Relaxed crystal structures

Y4Pd3 (I-43d), relaxed in r2SCAN:
{"group": "I-43d", "cell": {"a": 8.767}, "sites": [["Y", "16c", 0.0595, 0.0595, 0.0595], ["Pd", "12a", 0.375, 0, 0.25]]}

Y3Pd2 (C2/m), relaxed in r2SCAN:
{"group": "C2/m", "cell": {"a": 13.837, "b": 3.73, "c": 9.909, "beta": 104.57}, "sites": [["Y", "4i", 0.1315, 0, 0.9961], ["Y", "4i", 0.4082, 0, 0.3365], ["Y", "4i", 0.1501, 0, 0.3702], ["Pd", "4i", 0.5325, 0, 0.1508], ["Pd", "4i", 0.7512, 0, 0.2221]]}

Y4Pd3 (C2/m), relaxed in r2SCAN:
{"group": "C2/m", "cell": {"a": 13.866, "b": 3.724, "c": 13.035, "beta": 92.15}, "sites": [["Y", "4i", 0.7644, 0, 0.128], ["Y", "4i", 0.5589, 0, 0.3804], ["Y", "4i", 0.8235, 0, 0.4047], ["Y", "4i", 0.0295, 0, 0.137], ["Pd", "4i", 0.3955, 0, 0.2443], ["Pd", "4i", 0.1921, 0, 0.2968], ["Pd", "4i", 0.397, 0, 0.0219]]}

Y5Pd4 (C2/c), relaxed in r2SCAN:
{"group": "C2/c", "cell": {"a": 9.883, "b": 10.362, "c": 8.717, "beta": 99.99}, "sites": [["Y", "4e", 0, 0.1319, 0.25], ["Y", "8f", 0.1963, 0.1367, 0.6492], ["Y", "8f", 0.3999, 0.1337, 0.058], ["Pd", "8f", 0.2003, 0.4156, 0.6504], ["Pd", "8f", 0.3995, 0.4103, 0.0469]]}

Y5Pd4 (Cmcm), relaxed in r2SCAN:
{"group": "Cmcm", "cell": {"a": 18.399, "b": 10.44, "c": 4.568}, "sites": [["Y", "4c", 0, 0.1359, 0.25], ["Y", "8g", 0.2001, 0.1371, 0.25], ["Y", "8g", 0.3987, 0.136, 0.25], ["Pd", "8g", 0.197, 0.4132, 0.25], ["Pd", "8g", 0.4017, 0.4107, 0.25]]}

Y5Pd4 (P-1), relaxed in r2SCAN:
{"group": "P-1", "cell": {"a": 7.623, "b": 7.175, "c": 9.791, "alpha": 61.04, "beta": 74.24, "gamma": 72.14}, "sites": [["Y", "2i", 0.658, 0.607, 0.3186], ["Y", "2i", 0.0555, 0.2152, 0.515], ["Y", "2i", 0.4627, 0.8139, 0.718], ["Y", "2i", 0.8542, 0.4282, 0.9194], ["Y", "2i", 0.2608, 0.0072, 0.1227], ["Pd", "2i", 0.2812, 0.5401, 0.3528], ["Pd", "2i", 0.675, 0.1513, 0.5506], ["Pd", "2i", 0.0827, 0.7547, 0.754], ["Pd", "2i", 0.4802, 0.3422, 0.9534]]}
